Relaxed surfaces of NpAu2Cd (Fm-3m)

Miller indices refer to the conventional cell with roughly a = 7.1 Å. A slab's termination, or an adsorbate's site, needn't be the most stable one. Unless it was free, the lattice is the bulk crystal's, which may come from another functional.

A (110) slab (6 Au, 3 Cd and 3 Np atoms, net moment 13.4 μB), relaxed in RPBE:
12
Lattice="5.0674 0 0 0 7.1663 0 0 0 20.3674" pbc="T T F"
Cd 2.534 0 7.635
Au 0 1.675 7.558
Au 0 5.491 7.558
Np 2.534 3.583 7.764
Np 0 0 10.184
Au 2.534 1.816 10.184
Cd 0 3.583 10.184
Au 2.534 5.35 10.184
Np 2.534 3.583 12.603
Cd 2.534 0 12.733
Au 0 1.675 12.809
Au 0 5.491 12.809

A (110) slab with H added as an adsorbate (6 Au, 3 Cd, 1 H and 3 Np atoms, net moment 13.2 μB), relaxed in RPBE with the first 8 atoms held:
13
Lattice="5.0674 0 0 0 7.1663 0 0 0 20.3674" pbc="T T F"
Au 0 1.675 6.308
Au 0 5.491 6.308
Cd 2.534 0 6.385
Np 2.534 3.583 6.514
Np 0 0 8.934
Au 2.534 1.816 8.934
Cd 0 3.583 8.934
Au 2.534 5.35 8.934
Np 2.534 3.576 11.42
Cd 2.534 7.164 11.404
Au 0 1.611 11.604
Au 0 5.547 11.59
H 0 3.568 12.072

A (110) slab with H added as an adsorbate (6 Au, 3 Cd, 1 H and 3 Np atoms, net moment 13.1 μB), relaxed in RPBE with the first 8 atoms held:
13
Lattice="5.0674 0 0 0 7.1663 0 0 0 20.3674" pbc="T T F"
Au 0 1.675 6.308
Au 0 5.491 6.308
Cd 2.534 0 6.385
Np 2.534 3.583 6.514
Np 0 0 8.934
Au 2.534 1.816 8.934
Cd 0 3.583 8.934
Au 2.534 5.35 8.934
Cd 2.336 0.021 11.419
Np 2.403 3.638 11.415
Au 4.867 1.677 11.47
Au 4.971 5.614 11.691
H 3.878 4.738 12.801

A (110) slab with CO added as an adsorbate (6 Au, 1 C, 3 Cd, 3 Np and 1 O atoms, net moment 13.5 μB), relaxed in RPBE with the first 8 atoms held:
14
Lattice="5.0674 0 0 0 7.1663 0 0 0 20.3674" pbc="T T F"
Au 0 1.675 6.308
Au 0 5.491 6.308
Cd 2.534 0 6.385
Np 2.534 3.583 6.514
Np 0 0 8.934
Au 2.534 1.816 8.934
Cd 0 3.583 8.934
Au 2.534 5.35 8.934
Np 2.535 3.576 11.444
Cd 2.575 7.161 11.444
Au 0.034 1.673 11.497
Au 0.047 5.481 11.492
C 1.321 3.586 13.604
O 0.866 3.592 14.671
